Relaxed structures: Ccce AuSn4(110) on P63/mmc Ru(0001)

2 cells of AuSn4(110) on 15 of Ru(0001), with [1-12] along [7-5-20]; the film is strained by +4.0% and +3.6% in the plane and −4.0% along its normal. The learned potential PET-MAD placed the film on the substrate, for up to three pairs of terminations. DFT then relaxed up to 6 Å on each side of the interface, with the rest of the substrate held and the rest of the film rigid, and the same atoms of each slab alone.

The interface (10 Au, 90 Ru and 40 Sn atoms), relaxed in r2SCAN+rVV10:
140
Lattice="-2.6992 9.3502 0 -9.4471 -2.3375 0 0 0 38.4" pbc="T T F"
Ru -9.446 -0.78 6.63
Ru -6.747 -0.78 6.63
Ru -4.048 -0.78 6.63
Ru -8.097 1.557 6.63
Ru -5.397 1.557 6.63
Ru -2.698 1.557 6.63
Ru -9.446 3.895 6.63
Ru -6.747 3.895 6.63
Ru -4.048 3.895 6.63
Ru -1.349 3.895 6.63
Ru -10.796 6.232 6.63
Ru -8.097 6.232 6.63
Ru -5.397 6.232 6.63
Ru -2.698 6.232 6.63
Ru -4.048 8.57 6.63
Ru -8.097 -1.558 8.682
Ru -9.447 0.78 8.682
Ru -6.748 0.78 8.682
Ru -4.049 0.779 8.682
Ru -1.349 0.78 8.682
Ru -10.796 3.117 8.682
Ru -8.097 3.117 8.682
Ru -5.398 3.117 8.682
Ru -2.699 3.117 8.682
Ru -9.447 5.455 8.682
Ru -6.748 5.455 8.682
Ru -4.049 5.455 8.682
Ru -8.097 7.792 8.682
Ru -5.398 7.792 8.682
Ru -2.699 7.792 8.682
Ru -9.448 -0.78 10.834
Ru -6.749 -0.78 10.834
Ru -4.049 -0.78 10.834
Ru -8.098 1.557 10.834
Ru -5.399 1.557 10.834
Ru -2.7 1.557 10.834
Ru -9.448 3.895 10.834
Ru -6.749 3.895 10.834
Ru -4.049 3.895 10.834
Ru -1.35 3.895 10.834
Ru -10.797 6.232 10.834
Ru -8.098 6.232 10.834
Ru -5.399 6.232 10.834
Ru -2.7 6.232 10.834
Ru -4.049 8.57 10.834
Ru -8.084 -1.563 12.98
Ru -9.437 0.773 12.977
Ru -6.74 0.765 12.985
Ru -4.054 0.77 12.98
Ru -1.347 0.766 12.97
Ru -10.793 3.114 12.975
Ru -8.094 3.109 12.983
Ru -5.391 3.107 12.98
Ru -2.698 3.109 12.979
Ru -9.44 5.447 12.992
Ru -4.049 5.445 12.988
Ru -6.74 5.45 12.991
Ru -8.093 7.785 12.991
Ru -5.405 7.778 12.982
Ru -2.689 7.78 12.976
Ru -9.458 -0.795 15.075
Ru -6.754 -0.781 15.127
Ru -4.051 -0.777 15.118
Ru -8.09 1.544 15.095
Ru -2.709 1.543 15.083
Ru -5.415 1.561 15.106
Ru -9.456 3.895 15.105
Ru -6.743 3.897 15.102
Ru -4.054 3.894 15.102
Ru -1.346 3.893 15.072
Ru -10.805 6.232 15.096
Ru -8.107 6.236 15.12
Ru -5.396 6.238 15.124
Ru -2.7 6.221 15.106
Ru -4.058 8.547 15.063
Ru -9.457 0.745 17.129
Ru -1.344 0.74 17.124
Ru -10.8 3.098 17.144
Ru -2.673 3.093 17.131
Ru -2.698 7.78 17.14
Ru -8.107 -1.566 17.159
Ru -6.74 0.788 17.209
Ru -4.068 0.799 17.167
Ru -8.097 3.124 17.158
Ru -5.394 3.107 17.173
Ru -6.762 5.43 17.16
Ru -4.032 5.421 17.234
Ru -9.476 5.455 17.208
Ru -8.106 7.803 17.203
Ru -5.388 7.815 17.209
Sn -8.397 1.636 19.421
Sn -1.239 2.119 19.387
Sn -5.47 6.246 19.445
Sn -4.168 -0.424 19.523
Sn -3.631 3.813 19.536
Sn -11.203 4.289 19.507
Sn -8.092 4.652 19.455
Sn -9.614 7.354 19.497
Au -3.756 8.612 19.569
Au -5.657 1.918 19.689
Sn -6.041 4.003 21.603
Sn -9.645 -1.624 21.766
Sn -7.252 1.009 22.116
Sn -3.941 7.03 22.064
Sn -9.882 2.849 22.201
Au -3.183 4.267 22.3
Au -9.53 7.551 22.311
Sn -6.701 8.328 22.506
Sn -8.058 5.395 23.409
Sn -2.022 2.077 23.559
Sn -5.25 2.448 24.018
Sn -11.324 5.954 24.018
Sn -6.446 -0.708 24.983
Sn -3.072 5.136 24.983
Au -3.657 0.272 25.123
Au -9.731 3.778 25.123
Sn -9.183 0.871 25.265
Sn -5.809 6.715 25.265
Sn -0.975 -0.005 26.221
Sn -7.048 3.501 26.221
Sn -3.221 2.606 26.768
Sn -9.294 6.112 26.768
Sn -4.408 -0.532 27.831
Au -10.04 0.063 27.801
Sn -10.481 2.974 27.831
Au -6.665 5.907 27.801
Sn -7.248 0.82 27.895
Sn -3.874 6.663 27.895
Sn -5.024 3.754 28.924
Sn -11.097 7.26 28.924
Sn -2.393 1.245 29.722
Sn -8.466 4.751 29.722
Au -7.126 2.298 30.262
Au -3.752 8.142 30.262
Sn -9.753 1.216 30.478
Sn -6.379 7.059 30.478
Sn -6.535 -0.413 30.761
Sn -3.161 5.431 30.761
Sn -9.253 -1.577 31.816
Sn -5.879 4.267 31.816

The strained slab of Ccce AuSn4(110) alone (10 Au and 40 Sn atoms), relaxed in r2SCAN+rVV10:
50
Lattice="-2.6992 9.3502 0 -9.4471 -2.3375 0 0 0 26.88" pbc="T T F"
Sn -8.8 -2.017 6.711
Sn -5.426 3.827 6.71
Sn -9.182 0.927 7.848
Sn -5.809 6.771 7.848
Sn -6.103 -1.114 8.009
Sn -2.729 4.73 8.009
Au -6.501 1.735 8.203
Au -3.127 7.578 8.203
Sn -3.711 1.83 8.737
Sn -9.784 5.336 8.737
Sn -9.497 -1.628 9.664
Sn -6.123 4.216 9.664
Sn -4.141 -0.846 10.573
Sn -7.565 0.844 10.646
Sn -10.215 2.66 10.573
Sn -4.192 6.688 10.646
Au -3.442 3.871 10.731
Au -9.515 7.378 10.731
Sn -1.945 1.743 11.812
Sn -8.018 5.249 11.812
Sn -5.302 2.353 12.332
Sn -11.375 5.859 12.332
Sn -6.497 -0.803 13.298
Sn -3.123 5.041 13.298
Au -3.709 0.176 13.438
Au -9.782 3.683 13.438
Sn -9.234 0.776 13.579
Sn -5.86 6.62 13.579
Sn -1.026 -0.101 14.536
Sn -7.1 3.406 14.536
Sn -3.272 2.511 15.082
Sn -9.345 6.017 15.082
Sn -4.459 -0.627 16.146
Au -10.091 -0.033 16.115
Sn -10.532 2.879 16.146
Au -6.717 5.811 16.115
Sn -7.3 0.724 16.209
Sn -3.926 6.568 16.209
Sn -5.075 3.659 17.239
Sn -11.148 7.165 17.239
Sn -2.444 1.15 18.037
Sn -8.517 4.656 18.037
Au -7.177 2.203 18.577
Au -3.803 8.047 18.577
Sn -9.804 1.12 18.793
Sn -6.43 6.964 18.793
Sn -6.586 -0.508 19.075
Sn -3.212 5.336 19.075
Sn -9.304 -1.672 20.13
Sn -5.93 4.172 20.13

The interface (10 Au, 90 Ru and 40 Sn atoms), relaxed in r2SCAN+rVV10:
140
Lattice="-2.6992 9.3502 0 -9.4471 -2.3375 0 0 0 38.4" pbc="T T F"
Ru -9.446 -0.78 6.631
Ru -6.747 -0.78 6.631
Ru -4.048 -0.78 6.631
Ru -8.097 1.557 6.631
Ru -5.397 1.557 6.631
Ru -2.698 1.557 6.631
Ru -9.446 3.895 6.631
Ru -6.747 3.895 6.631
Ru -4.048 3.895 6.631
Ru -1.349 3.895 6.631
Ru -10.796 6.232 6.631
Ru -8.097 6.232 6.631
Ru -5.397 6.232 6.631
Ru -2.698 6.232 6.631
Ru -4.048 8.57 6.631
Ru -8.097 -1.558 8.684
Ru -9.447 0.78 8.684
Ru -6.748 0.78 8.684
Ru -4.049 0.779 8.684
Ru -1.349 0.78 8.684
Ru -10.796 3.117 8.684
Ru -8.097 3.117 8.684
Ru -5.398 3.117 8.684
Ru -2.699 3.117 8.684
Ru -9.447 5.455 8.684
Ru -6.748 5.455 8.684
Ru -4.049 5.455 8.684
Ru -8.097 7.792 8.684
Ru -5.398 7.792 8.684
Ru -2.699 7.792 8.684
Ru -9.448 -0.78 10.835
Ru -6.749 -0.78 10.835
Ru -4.049 -0.78 10.835
Ru -8.098 1.557 10.835
Ru -5.399 1.557 10.835
Ru -2.7 1.557 10.835
Ru -9.448 3.895 10.835
Ru -6.749 3.895 10.835
Ru -4.049 3.895 10.835
Ru -1.35 3.895 10.835
Ru -10.797 6.232 10.835
Ru -8.098 6.232 10.835
Ru -5.399 6.232 10.835
Ru -2.7 6.232 10.835
Ru -4.049 8.57 10.835
Ru -8.098 -1.558 12.975
Ru -9.44 0.773 12.992
Ru -6.744 0.779 12.979
Ru -4.037 0.78 12.983
Ru -1.344 0.776 12.992
Ru -10.794 3.104 12.983
Ru -8.081 3.109 12.973
Ru -5.385 3.114 12.988
Ru -2.693 3.113 12.989
Ru -6.735 5.448 12.992
Ru -4.042 5.442 12.998
Ru -9.433 5.45 12.972
Ru -8.089 7.785 12.973
Ru -5.385 7.781 12.983
Ru -2.702 7.782 12.983
Ru -9.449 -0.78 15.115
Ru -6.746 -0.778 15.085
Ru -4.047 -0.786 15.088
Ru -8.107 1.561 15.109
Ru -5.405 1.553 15.092
Ru -2.695 1.556 15.118
Ru -9.438 3.893 15.06
Ru -6.737 3.896 15.103
Ru -4.05 3.891 15.143
Ru -1.352 3.891 15.119
Ru -10.795 6.228 15.063
Ru -8.091 6.25 15.089
Ru -5.39 6.238 15.129
Ru -2.701 6.229 15.11
Ru -4.057 8.573 15.114
Ru -8.065 -1.577 17.117
Ru -8.104 3.122 17.126
Ru -9.469 5.437 17.11
Ru -2.675 7.792 17.147
Ru -9.432 0.793 17.24
Ru -6.749 0.756 17.152
Ru -4.076 0.751 17.152
Ru -1.332 0.761 17.225
Ru -10.777 3.134 17.162
Ru -5.406 3.1 17.205
Ru -2.687 3.118 17.191
Ru -6.748 5.455 17.188
Ru -4.039 5.451 17.223
Ru -8.093 7.802 17.159
Ru -5.41 7.796 17.172
Sn -9.067 -0.951 19.427
Sn -2.793 1.447 19.429
Sn -8.234 6.145 19.393
Au -5.565 1.303 19.521
Sn -8.264 2.058 19.526
Sn -5.442 4.613 19.461
Au -10.724 4.815 19.481
Sn -4.095 7.572 19.513
Sn -2.104 4.425 19.581
Sn -6.022 -0.881 21.1
Sn -1.965 0.07 22.043
Au -8.746 -1.141 22.11
Sn -4.65 1.988 22.082
Sn -8.322 3.766 22.09
Au -5.604 4.734 22.148
Sn -10.958 5.341 22.093
Sn -10.273 1.22 22.761
Sn -6.997 7.007 23.105
Sn -3.602 6.132 23.6
Sn -6.941 0.439 23.732
Sn -5.672 3.521 24.627
Sn -11.745 7.027 24.627
Au -8.462 2.54 24.768
Au -5.088 8.384 24.768
Sn -2.94 1.942 24.907
Sn -9.013 5.448 24.907
Sn -5.069 -0.674 25.871
Sn -1.695 5.17 25.871
Sn -8.895 0.183 26.407
Sn -5.521 6.027 26.407
Sn -1.587 -0.089 27.512
Au -2.058 2.758 27.526
Sn -7.66 3.417 27.512
Au -8.131 6.264 27.526
Sn -4.874 1.947 27.604
Sn -10.947 5.453 27.604
Sn -7.109 -0.975 28.474
Sn -3.735 4.869 28.474
Sn -9.616 1.791 29.253
Sn -6.242 7.635 29.253
Au -5.127 0.618 30.067
Au -11.2 4.124 30.067
Sn -2.484 1.659 30.178
Sn -8.557 5.165 30.178
Sn -5.96 3.326 30.32
Sn -12.033 6.832 30.32
Sn -7.808 0.039 31.198
Sn -4.434 5.883 31.198
Sn -1.833 4.21 31.82
Sn -7.906 7.716 31.82

The strained slab of Ccce AuSn4(110) alone (10 Au and 40 Sn atoms), relaxed in r2SCAN+rVV10:
50
Lattice="-2.6992 9.3502 0 -9.4471 -2.3375 0 0 0 25.6" pbc="T T F"
Sn -3.598 1.804 6.446
Sn -9.676 5.299 6.438
Sn -0.833 0.369 6.83
Sn -6.905 3.873 6.821
Au -6.271 1.17 7.056
Au -2.901 7.017 7.059
Sn -9.021 0.845 7.208
Sn -5.651 6.685 7.204
Sn -6.361 -1.451 7.825
Sn -2.988 4.401 7.839
Au -8.889 -1.039 9.315
Sn -4.836 2.004 9.319
Au -5.524 4.806 9.314
Sn -10.904 5.511 9.318
Sn -2.337 0.31 9.403
Sn -8.405 3.819 9.399
Sn -10.458 1.289 10.082
Sn -7.092 7.136 10.077
Sn -7 0.453 10.869
Sn -3.627 6.295 10.865
Sn -9.079 -2.234 11.851
Sn -5.705 3.61 11.851
Au -8.495 2.629 11.993
Au -5.121 8.473 11.993
Sn -2.973 2.031 12.132
Sn -9.046 5.537 12.132
Sn -5.101 -0.585 13.095
Sn -1.728 5.259 13.095
Sn -8.928 0.271 13.632
Sn -5.554 6.115 13.632
Sn -1.62 -0.001 14.736
Sn -7.693 3.506 14.736
Sn -4.907 2.035 14.829
Au -2.091 2.847 14.751
Sn -10.98 5.542 14.829
Au -8.164 6.353 14.751
Sn -7.142 -0.886 15.699
Sn -3.768 4.958 15.699
Sn -9.649 1.88 16.478
Sn -6.275 7.724 16.478
Au -5.16 0.707 17.291
Au -11.233 4.213 17.291
Sn -2.517 1.748 17.403
Sn -8.59 5.254 17.403
Sn -5.993 3.415 17.545
Sn -12.066 6.921 17.545
Sn -7.841 0.128 18.423
Sn -4.467 5.972 18.423
Sn -1.866 4.299 19.045
Sn -7.939 7.805 19.045

The strained slab of Ccce AuSn4(110) alone (10 Au and 40 Sn atoms), relaxed in r2SCAN+rVV10:
50
Lattice="-2.6992 9.3502 0 -9.4471 -2.3375 0 0 0 25.92" pbc="T T F"
Sn -3.651 3.644 6.661
Sn -9.729 7.145 6.661
Sn -5.511 0.406 7.38
Sn -2.136 6.257 7.379
Sn -8.29 1.883 7.604
Sn -4.918 7.728 7.602
Au -2.759 1.139 7.796
Au -8.83 4.644 7.797
Sn -9.437 -1.262 8.269
Sn -6.061 4.585 8.265
Sn -2.454 3.617 9.356
Sn -8.528 7.124 9.355
Sn -3.94 0.185 10.217
Au -9.167 0.874 10.183
Sn -6.462 2.015 10.154
Sn -10.013 3.691 10.218
Au -5.795 6.72 10.182
Sn -3.09 7.858 10.153
Sn -7.718 -1.191 11.349
Sn -4.346 4.654 11.347
Sn -1.672 1.71 11.86
Sn -7.745 5.216 11.86
Sn -8.941 2.061 12.825
Sn -5.567 7.905 12.825
Au -6.152 3.04 12.965
Au -2.778 8.884 12.965
Sn -5.605 0.133 13.106
Sn -2.231 5.977 13.106
Sn -3.47 2.763 14.063
Sn -9.543 6.269 14.063
Sn -9.079 -0.449 14.563
Sn -5.705 5.395 14.563
Au -6.519 -0.644 15.724
Sn -3.64 0.106 15.694
Sn -6.884 2.301 15.726
Sn -9.713 3.612 15.694
Au -3.145 5.2 15.724
Sn -3.511 8.145 15.726
Sn -1.415 3.107 16.588
Sn -7.488 6.613 16.588
Sn -8.249 -2.014 17.591
Sn -4.875 3.83 17.591
Au -3.334 1.54 18.118
Au -9.407 5.046 18.118
Sn -6.011 0.645 18.25
Sn -2.636 6.489 18.25
Sn -8.703 2.33 18.457
Sn -5.329 8.174 18.457
Sn -0.762 2.023 19.261
Sn -6.835 5.53 19.261
